Relaxed structures from a DFT study of the aqueous cleavage of the Si-O bond of Si(OH)2-O in the ring Si(OH)2O(SiH2O)4 (a cluster model of SiO2) by water (helped by H3PO4); 3 further explicit waters

They can include metastable forms and fragments. Learned potentials proposed many of the starting structures.

The reactants' complex (21 H, 15 O, 1 P and 5 Si atoms, singlet), relaxed in B3LYP-D4 in a continuum of water:
42
pbc="F F F"
O -3.07 2.039 0.647
Si -2.019 1.108 -0.155
O -0.495 1.723 -0.137
O -2.455 1.016 -1.716
Si -2.007 0.613 -3.24
O -0.381 0.446 -3.303
Si 0.967 -0.431 -3.603
O 0.872 -1.898 -2.896
Si 0.355 -2.917 -1.73
O -1.017 -2.34 -1.054
Si -1.983 -1.999 0.218
O -1.987 -0.386 0.495
O -0.518 0.728 3.657
O 1.35 -0.151 -0.254
P 1.981 -0.372 1.173
O 3.196 -1.312 0.92
O 2.607 1.01 1.62
O 1.042 -0.933 2.179
O 4.491 -0.973 -1.288
O 0.579 2.649 2.124
O -3.12 1.5 3.246
H -3.152 1.87 1.631
H -0.167 2.184 0.683
H -2.657 -0.663 -3.601
H -2.409 1.712 -4.138
H 2.125 0.315 -3.075
H 1.088 -0.648 -5.059
H 1.399 -3.09 -0.704
H 0.04 -4.203 -2.387
H -1.49 -2.67 1.435
H -3.353 -2.429 -0.129
H 0.007 0.058 3.147
H -0.25 0.626 4.583
H 0.654 0.572 -0.286
H 3.725 -1.156 0.061
H 1.926 1.714 1.841
H 3.973 -0.4 -1.877
H 5.336 -0.509 -1.169
H 0.631 3.565 2.435
H 0.127 2.117 2.831
H -3.726 0.771 3.449
H -2.216 1.143 3.425

The products' complex (21 H, 15 O, 1 P and 5 Si atoms, singlet), relaxed in B3LYP-D4 in a continuum of water:
42
pbc="F F F"
O -2.063 0.493 -0.519
Si -1.366 1.581 -1.53
O -2.495 2.508 -2.256
O -0.489 0.698 -2.572
Si -0.044 -0.747 -3.194
O 0.81 -1.591 -2.086
Si 1.308 -2.956 -1.349
O 2.227 -2.542 -0.03
Si 3.733 -1.874 0.178
O 3.803 -0.442 -0.594
Si 3.162 0.971 -1.124
O 1.888 1.417 -0.193
O -0.411 2.616 2.155
O -0.827 -1.418 0.696
P -0.019 -1.072 1.993
O 0.763 -2.405 2.308
O 0.863 0.124 1.827
O -0.981 -0.973 3.21
O -4.157 0.969 1.051
O -2.407 1.109 3.227
O -0.398 2.646 -0.77
H -2.858 0.726 0.036
H -3.275 2.087 -2.647
H 0.814 -0.48 -4.363
H -1.252 -1.518 -3.557
H 0.171 -3.75 -0.86
H 2.169 -3.716 -2.278
H 3.906 -1.694 1.63
H 4.745 -2.767 -0.415
H 4.212 2.007 -1.031
H 2.719 0.808 -2.524
H 0.132 1.8 2.101
H -0.587 2.825 1.217
H -1.287 -0.652 0.219
H 1.364 -2.656 1.567
H 1.53 0.848 0.55
H -4.812 0.254 1.005
H -4.657 1.786 0.887
H -1.764 1.771 2.861
H -1.594 -0.121 3.233
H 0.52 2.305 -0.591
H -3.097 1.027 2.531

An intermediate (21 H, 15 O, 1 P and 5 Si atoms, singlet), relaxed in B3LYP-D4 in a continuum of water:
42
pbc="F F F"
O -0.608 1.635 -1.621
Si -2.029 0.802 -1.241
O -3.468 1.628 -1.229
O -2.204 0.171 -2.836
Si -1.936 -1.318 -3.428
O -0.385 -1.813 -3.157
Si 1.162 -1.544 -2.743
O 1.363 -1.76 -1.105
Si 0.963 -2.931 0.003
O -0.562 -2.721 0.527
Si -1.925 -1.814 0.623
O -1.89 -0.68 -0.533
O -1.122 4.096 0.603
O 1.311 2.391 -0.094
P 1.677 1.252 0.917
O 2.662 0.24 0.208
O 2.553 1.987 1.965
O 0.466 0.546 1.445
O 0.94 -1.039 3.639
O 3.043 0.625 4.05
O -1.797 1.534 0.523
H -0.359 1.577 -2.556
H -3.96 1.539 -2.058
H -2.819 -2.335 -2.819
H -2.139 -1.267 -4.892
H 1.563 -0.153 -3.017
H 2.006 -2.529 -3.446
H 1.902 -2.783 1.128
H 1.063 -4.25 -0.653
H -2.002 -1.211 1.968
H -3.069 -2.717 0.382
H -0.991 1.148 0.974
H -0.164 3.929 0.556
H 0.564 2.13 -0.74
H 2.211 -0.471 -0.317
H 2.796 1.44 2.815
H 0.688 -0.556 2.816
H 1.197 -1.924 3.341
H 3.885 0.148 3.99
H 2.334 -0.072 3.991
H -1.665 2.526 0.568
H -1.258 4.544 1.453

An intermediate (21 H, 15 O, 1 P and 5 Si atoms, singlet), relaxed in B3LYP-D4 in a continuum of water:
42
pbc="F F F"
O -0.546 1.372 -0.477
Si -1.935 0.445 -0.138
O -3.26 1.085 0.654
O -2.58 0.828 -1.725
Si -2.612 -0.05 -3.086
O -1.102 -0.561 -3.524
Si 0.518 -0.552 -3.418
O 1.024 -1.665 -2.289
Si 0.683 -3.261 -1.979
O -0.418 -3.369 -0.787
Si -1.752 -2.741 -0.063
O -1.923 -1.187 -0.479
O 1.6 3.009 2.473
O 1.809 1.28 0.42
P 2.329 -0.149 0.854
O 2.869 -0.881 -0.437
O 3.44 -0.039 1.831
O 1.088 -0.953 1.342
O 3.121 1.61 3.953
O -0.776 2.377 2.985
O -1.148 0.177 1.477
H -0.584 1.817 -1.336
H -3.958 1.363 0.044
H -3.453 -1.262 -2.977
H -3.114 0.815 -4.177
H 1.03 0.752 -2.961
H 1.067 -0.944 -4.73
H 1.932 -3.893 -1.521
H 0.155 -3.869 -3.218
H -1.581 -2.898 1.397
H -2.928 -3.497 -0.543
H 0.159 -0.468 1.429
H 0.602 2.794 2.722
H 0.85 1.316 0.027
H 2.19 -1.096 -1.127
H 1.75 2.508 1.625
H 3.964 2.032 4.18
H 3.33 0.951 3.24
H -0.939 1.581 2.405
H -1.413 3.048 2.694
H -1.697 -0.345 2.081
H 2.213 2.525 3.155

An intermediate (21 H, 15 O, 1 P and 5 Si atoms, singlet), relaxed in B3LYP-D4 in a continuum of water:
42
pbc="F F F"
O -2.712 1.731 -2.5
Si -1.303 1.343 -1.627
O -0.287 2.108 -2.696
O -1.494 -0.329 -1.634
Si -1.212 -1.558 -2.685
O 0.297 -2.153 -2.45
Si 1.329 -3.174 -1.705
O 1.897 -2.463 -0.322
Si 3.105 -1.416 0.125
O 2.844 0.068 -0.511
Si 1.898 1.009 -1.469
O 0.395 1.001 -0.727
O -0.783 2.732 2.144
O -1.902 -1.296 0.919
P -0.639 -1.304 1.896
O 0.023 -2.754 1.755
O 0.369 -0.289 1.398
O -1.149 -1.169 3.293
O 1.571 1.797 2.532
O -2.077 1.306 3.802
O -1.752 2.025 -0.162
H -3.505 1.228 -2.268
H -0.713 2.451 -3.496
H -1.286 -1.055 -4.07
H -2.197 -2.619 -2.403
H 0.62 -4.399 -1.293
H 2.464 -3.429 -2.611
H 3.121 -1.353 1.592
H 4.377 -1.926 -0.426
H 2.457 2.369 -1.467
H 1.832 0.399 -2.804
H 0.199 2.455 2.26
H -1.087 2.439 1.221
H -1.735 -0.969 0.003
H 0.709 -2.778 1.05
H 0.336 0.458 0.159
H 1.293 0.915 2.175
H 2.277 2.109 1.944
H -1.868 1.54 4.72
H -1.748 0.372 3.678
H -2.644 2.405 -0.175
H -1.322 2.172 2.834

An intermediate (21 H, 15 O, 1 P and 5 Si atoms, singlet), relaxed in B3LYP-D4 in a continuum of water:
42
pbc="F F F"
O 0.116 -1.096 -2.997
Si -0.029 -0.714 -1.399
O 0.297 0.814 -0.877
O -0.657 -1.77 -0.315
Si -0.605 -3.027 0.718
O -0.941 -2.488 2.226
Si -0.891 -1.309 3.349
O -0.848 0.18 2.617
Si -1.929 1.188 1.866
O -2.726 0.371 0.704
Si -3.091 -0.301 -0.73
O -1.781 -0.175 -1.778
O 3.623 0.211 -1.846
O 2.227 -0.973 1.414
P 2.632 0.462 1.647
O 1.752 1.082 2.826
O 4.108 0.575 2.249
O 2.607 1.349 0.43
O 1.684 -1.342 -1.046
O -0.776 3.164 -1.742
O -2.028 1.597 -3.506
H 0.957 -1.483 -3.278
H 1.169 1.017 -0.45
H 0.729 -3.658 0.706
H -1.662 -3.986 0.346
H 0.334 -1.419 4.157
H -2.12 -1.4 4.162
H -2.927 1.625 2.862
H -1.157 2.308 1.309
H -4.16 0.473 -1.385
H -3.449 -1.713 -0.543
H 3.395 0.775 -1.066
H 3.437 0.757 -2.625
H -1.879 0.535 -2.565
H 0.798 0.839 2.763
H 4.271 0.013 3.026
H 2.432 -0.834 -1.501
H 1.925 -1.289 -0.047
H -0.396 2.342 -1.343
H -1.381 3.515 -1.071
H -1.468 1.456 -4.287
H -1.595 2.327 -2.982
